Relaxed structures: Y2VPO8

In Y2VPO8, one P atom in 4 was replaced by N, Ge or Sb. All runs used one cell of 48 atoms, in which the atoms and the lattice relaxed.

Y2VPO8 (I-4m2), relaxed in r2SCAN+D3(BJ):
{"group": "I-4m2", "cell": {"a": 7.006, "c": 6.144}, "sites": [["O", "8i", 0, 0.1849, 0.3213], ["O", "8i", 0, 0.3271, 0.9062], ["P", "2d", 0, 0.5, 0.75], ["V", "2b", 0, 0, 0.5], ["Y", "2a", 0, 0, 0], ["Y", "2c", 0, 0.5, 0.25]]}

N substituting for P in Y2VPO8 (I-4m2), 1 in 4, relaxed in r2SCAN:
{"group": "I-42m", "cell": {"a": 9.941, "c": 12.208}, "sites": [["N", "2b", 0, 0, 0.5], ["O", "8i", 0.0782, 0.0782, 0.5695], ["O", "8i", 0.0862, 0.0862, 0.0787], ["O", "8i", 0.1571, 0.1571, 0.7792], ["O", "8i", 0.159, 0.159, 0.2839], ["O", "16j", 0.0857, 0.4131, 0.6714], ["O", "16j", 0.1555, 0.3401, 0.9619], ["P", "2a", 0, 0, 0], ["P", "4d", 0, 0.5, 0.25], ["V", "8i", 0.248, 0.248, 0.8719], ["Y", "4c", 0, 0.5, 0], ["Y", "4e", 0, 0, 0.2573], ["Y", "8i", 0.2488, 0.2488, 0.1213]]}

N substituting for P in Y2VPO8 (I-4m2), 1 in 4, relaxed in PBEsol:
{"group": "I-42m", "cell": {"a": 9.914, "c": 12.141}, "sites": [["N", "2b", 0, 0, 0.5], ["O", "8i", 0.0782, 0.0782, 0.57], ["O", "8i", 0.0867, 0.0867, 0.0798], ["O", "8i", 0.1568, 0.1568, 0.7783], ["O", "8i", 0.1589, 0.1589, 0.2833], ["O", "16j", 0.0862, 0.4126, 0.6704], ["O", "16j", 0.1552, 0.3403, 0.9623], ["P", "2a", 0, 0, 0], ["P", "4d", 0, 0.5, 0.25], ["V", "8i", 0.2479, 0.2479, 0.8717], ["Y", "4c", 0, 0.5, 0], ["Y", "4e", 0, 0, 0.2573], ["Y", "8i", 0.249, 0.249, 0.1211]]}

N substituting for P in Y2VPO8 (I-4m2), 1 in 4, relaxed in r2SCAN+D3(BJ):
{"group": "I-42m", "cell": {"a": 9.906, "c": 12.19}, "sites": [["N", "2b", 0, 0, 0.5], ["O", "8i", 0.0784, 0.0784, 0.5694], ["O", "8i", 0.0865, 0.0865, 0.0787], ["O", "8i", 0.1569, 0.1569, 0.7792], ["O", "8i", 0.1589, 0.1589, 0.2838], ["O", "16j", 0.0859, 0.4128, 0.6714], ["O", "16j", 0.1553, 0.3404, 0.9619], ["P", "2a", 0, 0, 0], ["P", "4d", 0, 0.5, 0.25], ["V", "8i", 0.248, 0.248, 0.8718], ["Y", "4c", 0, 0.5, 0], ["Y", "4e", 0, 0, 0.257], ["Y", "8i", 0.2492, 0.2492, 0.1212]]}

Ge substituting for P in Y2VPO8 (I-4m2), 1 in 4, spin-polarized, relaxed in r2SCAN:
{"group": "I-42m", "cell": {"a": 9.973, "c": 12.409}, "sites": [["Ge", "2b", 0, 0, 0.5], ["O", "8i", 0.0861, 0.0861, 0.0773], ["O", "8i", 0.0938, 0.0938, 0.5923], ["O", "8i", 0.1569, 0.1569, 0.2878], ["O", "8i", 0.1588, 0.1588, 0.7924], ["O", "16j", 0.0845, 0.4126, 0.1726], ["O", "16j", 0.1561, 0.3409, 0.4668], ["P", "2a", 0, 0, 0], ["P", "4d", 0, 0.5, 0.25], ["V", "8i", 0.2484, 0.2484, 0.3783], ["Y", "4c", 0, 0.5, 0], ["Y", "4e", 0, 0, 0.247], ["Y", "8i", 0.2486, 0.2486, 0.1285]]}

Ge substituting for P in Y2VPO8 (I-4m2), 1 in 4, spin-polarized, relaxed in PBEsol:
{"group": "I-42m", "cell": {"a": 9.948, "c": 12.342}, "sites": [["Ge", "2b", 0, 0, 0.5], ["O", "8i", 0.0867, 0.0867, 0.0781], ["O", "8i", 0.094, 0.094, 0.5938], ["O", "8i", 0.1569, 0.1569, 0.287], ["O", "8i", 0.1584, 0.1584, 0.7924], ["O", "16j", 0.085, 0.4122, 0.1716], ["O", "16j", 0.1557, 0.341, 0.4673], ["P", "2a", 0, 0, 0], ["P", "4d", 0, 0.5, 0.25], ["V", "8i", 0.2482, 0.2482, 0.3784], ["Y", "4c", 0, 0.5, 0], ["Y", "4e", 0, 0, 0.2475], ["Y", "8i", 0.2494, 0.2494, 0.1285]]}

Ge substituting for P in Y2VPO8 (I-4m2), 1 in 4, spin-polarized, relaxed in r2SCAN+D3(BJ):
{"group": "I-42m", "cell": {"a": 9.941, "c": 12.388}, "sites": [["Ge", "2b", 0, 0, 0.5], ["O", "8i", 0.0863, 0.0863, 0.0773], ["O", "8i", 0.094, 0.094, 0.5922], ["O", "8i", 0.1567, 0.1567, 0.2878], ["O", "8i", 0.1586, 0.1586, 0.7924], ["O", "16j", 0.0846, 0.4124, 0.1726], ["O", "16j", 0.156, 0.3411, 0.4668], ["P", "2a", 0, 0, 0], ["P", "4d", 0, 0.5, 0.25], ["V", "8i", 0.2484, 0.2484, 0.3784], ["Y", "4c", 0, 0.5, 0], ["Y", "4e", 0, 0, 0.247], ["Y", "8i", 0.2485, 0.2485, 0.1286]]}

Sb substituting for P in Y2VPO8 (I-4m2), 1 in 4, relaxed in r2SCAN:
{"group": "I-42m", "cell": {"a": 9.99, "c": 12.488}, "sites": [["O", "8i", 0.0859, 0.0859, 0.0766], ["O", "8i", 0.0969, 0.0969, 0.601], ["O", "8i", 0.1561, 0.1561, 0.2887], ["O", "8i", 0.1592, 0.1592, 0.7955], ["O", "16j", 0.083, 0.4115, 0.1727], ["O", "16j", 0.1546, 0.3385, 0.468], ["P", "2a", 0, 0, 0], ["P", "4d", 0, 0.5, 0.25], ["Sb", "2b", 0, 0, 0.5], ["V", "8i", 0.2474, 0.2474, 0.3796], ["Y", "4c", 0, 0.5, 0], ["Y", "4e", 0, 0, 0.2417], ["Y", "8i", 0.2463, 0.2463, 0.1308]]}

Sb substituting for P in Y2VPO8 (I-4m2), 1 in 4, relaxed in PBEsol:
{"group": "I-42m", "cell": {"a": 9.965, "c": 12.418}, "sites": [["O", "8i", 0.0865, 0.0865, 0.0775], ["O", "8i", 0.0971, 0.0971, 0.6025], ["O", "8i", 0.1558, 0.1558, 0.2881], ["O", "8i", 0.1591, 0.1591, 0.7952], ["O", "16j", 0.0832, 0.4109, 0.1716], ["O", "16j", 0.1542, 0.3386, 0.4686], ["P", "2a", 0, 0, 0], ["P", "4d", 0, 0.5, 0.25], ["Sb", "2b", 0, 0, 0.5], ["V", "8i", 0.2471, 0.2471, 0.3797], ["Y", "4c", 0, 0.5, 0], ["Y", "4e", 0, 0, 0.2415], ["Y", "8i", 0.2463, 0.2463, 0.1308]]}

Sb substituting for P in Y2VPO8 (I-4m2), 1 in 4, relaxed in r2SCAN+D3(BJ):
{"group": "I-42m", "cell": {"a": 9.957, "c": 12.467}, "sites": [["O", "8i", 0.0862, 0.0862, 0.0765], ["O", "8i", 0.0971, 0.0971, 0.601], ["O", "8i", 0.1559, 0.1559, 0.2888], ["O", "8i", 0.159, 0.159, 0.7955], ["O", "16j", 0.0831, 0.4111, 0.1727], ["O", "16j", 0.1544, 0.3386, 0.4681], ["P", "2a", 0, 0, 0], ["P", "4d", 0, 0.5, 0.25], ["Sb", "2b", 0, 0, 0.5], ["V", "8i", 0.2473, 0.2473, 0.3796], ["Y", "4c", 0, 0.5, 0], ["Y", "4e", 0, 0, 0.2417], ["Y", "8i", 0.2462, 0.2462, 0.1308]]}
